Relaxed structures from a DFT study of these cases:
- solid Co(C8H12P)(C8H12) (C8H12P has SMILES Cc1[p-]c(C)c(C)c1C, C8H12 has SMILES CC1=C(C)C(C)=C1C); molecular crystal, 4 formula units per primitive cell
- gaseous Co(C8H12P)(C8H12) (C8H12P has SMILES Cc1[p-]c(C)c(C)c1C, C8H12 has SMILES CC1=C(C)C(C)=C1C); 4 formula units per primitive cell

They can include metastable forms, forms that only their symmetry keeps from distorting, and reference structures, such as a clean host or a free molecule. Many lattices were held, and may come from another functional.

The crystal (Co(C8H12P)(C8H12)), relaxed in rev-vdW-DF2 with the lattice free:
{"group": "P2_1/c", "cell": {"a": 9.675, "b": 11.153, "c": 14.617, "beta": 105.83}, "sites": [["C", "4e", 0.0449, 0.2408, 0.0902], ["C", "4e", 0.0461, 0.744, 0.759], ["C", "4e", 0.0559, 0.7138, 0.8558], ["C", "4e", 0.0667, 0.1756, 0.3018], ["C", "4e", 0.1747, 0.6349, 0.8963], ["C", "4e", 0.1758, 0.0128, 0.9579], ["C", "4e", 0.2064, 0.5856, 0.9952], ["C", "4e", 0.2561, 0.0273, 0.7379], ["C", "4e", 0.2566, 0.6072, 0.8311], ["C", "4e", 0.275, 0.5547, 0.4153], ["C", "4e", 0.3095, 0.5482, 0.324], ["C", "4e", 0.3903, 0.5318, 0.8555], ["C", "4e", 0.397, 0.6359, 0.4518], ["C", "4e", 0.4321, 0.6296, 0.3607], ["C", "4e", 0.4447, 0.1721, 0.1731], ["C", "4e", 0.4682, 0.6885, 0.5463], ["Co", "4e", 0.2464, 0.7104, 0.3468], ["H", "4e", 0.0115, 0.7215, 0.4846], ["H", "4e", 0.0345, 0.1431, 0.3642], ["H", "4e", 0.0722, 0.0308, 0.9051], ["H", "4e", 0.0879, 0.0959, 0.2629], ["H", "4e", 0.099, 0.1579, 0.1219], ["H", "4e", 0.1295, 0.1925, 0.5903], ["H", "4e", 0.1387, 0.0398, 0.7211], ["H", "4e", 0.141, 0.5044, 0.9966], ["H", "4e", 0.1547, 0.536, 0.5183], ["H", "4e", 0.1697, 0.2241, 0.3288], ["H", "4e", 0.1821, 0.6505, 0.0456], ["H", "4e", 0.2227, 0.1008, 0.9849], ["H", "4e", 0.2814, 0.5135, 0.1758], ["H", "4e", 0.3055, 0.1176, 0.7481], ["H", "4e", 0.3199, 0.5596, 0.0226], ["H", "4e", 0.3575, 0.1047, 0.1591], ["H", "4e", 0.365, 0.0646, 0.3586], ["H", "4e", 0.39, 0.7084, 0.5868], ["H", "4e", 0.3993, 0.2447, 0.6362], ["H", "4e", 0.4506, 0.5423, 0.8021], ["H", "4e", 0.4516, 0.1256, 0.9108], ["H", "4e", 0.4629, 0.5568, 0.9252], ["H", "4e", 0.4749, 0.2277, 0.4611], ["H", "4e", 0.4774, 0.1903, 0.2501], ["P", "4e", 0.1812, 0.6713, 0.7154]]}

A free molecule (16 C, 1 Co, 24 H and 1 P atoms), relaxed in rev-vdW-DF2:
42
pbc="F F F"
H -2.56 2.16 0.751
H -2.929 1.798 2.451
H -3.535 0.733 1.166
H 2.009 -2.545 1.128
H 0.522 -3.445 1.5
H 1.501 -2.763 2.817
H 1.17 2.735 1.219
H 0.235 2.874 2.722
H -0.571 3.088 1.156
H 2.965 -0.554 1.448
H 2.654 0.384 2.922
H 2.666 1.194 1.342
H -0.055 2.467 -2.929
H 0.748 2.677 -1.356
H -1.03 2.697 -1.46
H -3.156 -1.138 -1.508
H -3.138 0.642 -1.526
H -2.871 -0.263 -3.035
H 2.69 -0.359 -2.703
H 2.77 -1.216 -1.147
H 2.799 0.564 -1.186
H -0.113 -3.103 -2.807
H 0.66 -3.268 -1.213
H -1.116 -3.239 -1.34
P -1.467 -1.289 1.693
C -2.673 1.34 1.48
C 1.13 -2.576 1.793
C 0.199 2.504 1.682
C 2.367 0.271 1.86
C -0.12 2.217 -1.854
C -2.664 -0.258 -1.949
C 2.353 -0.329 -1.65
C -0.188 -2.807 -1.745
C -1.431 0.501 1.586
C 0.326 -1.308 1.731
C -0.105 1.035 1.655
C 0.896 0.004 1.738
C -0.152 0.746 -1.646
C -1.201 -0.274 -1.682
C 0.869 -0.306 -1.562
C -0.178 -1.328 -1.597
Co -0.274 -0.261 0.056

A free molecule (16 C, 1 Co, 24 H and 1 P atoms), relaxed in rev-vdW-DF2:
42
pbc="F F F"
H -0.812 0.92 3.253
H -2.447 1.591 3.084
H -1.035 2.574 2.642
H -1.138 -0.004 -3.285
H -1.323 1.758 -3.136
H -2.758 0.711 -3.149
H -1.48 -2.4 1.494
H -2.9 -1.573 2.164
H -1.284 -1.207 2.797
H -1.534 -1.915 -2.216
H -3.076 -2.07 -1.351
H -1.585 -2.698 -0.62
H 2.483 -2.784 0.269
H 0.903 -2.869 -0.542
H 0.991 -2.62 1.222
H 1.653 1.455 2.716
H 1.394 -0.289 2.978
H 3.024 0.324 2.614
H 2.749 -0.453 -2.884
H 1.36 0.625 -3.16
H 1.1 -1.119 -2.904
H 3.323 2.622 -0.536
H 1.8 2.949 -1.405
H 1.888 3.197 0.352
P -1.506 2.116 -0.224
C -1.448 1.554 2.615
C -1.718 0.791 -2.788
C -1.842 -1.435 1.877
C -1.997 -1.872 -1.218
C 1.462 -2.36 0.26
C 1.951 0.45 2.378
C 1.703 -0.252 -2.588
C 2.222 2.547 -0.471
C -1.539 1.042 1.206
C -1.663 0.69 -1.291
C -1.705 -0.337 0.863
C -1.776 -0.539 -0.566
C 1.493 -0.889 0.051
C 1.696 0.27 0.925
C 1.593 -0.019 -1.125
C 1.801 1.138 -0.251
Co -0.022 0.379 -0.052
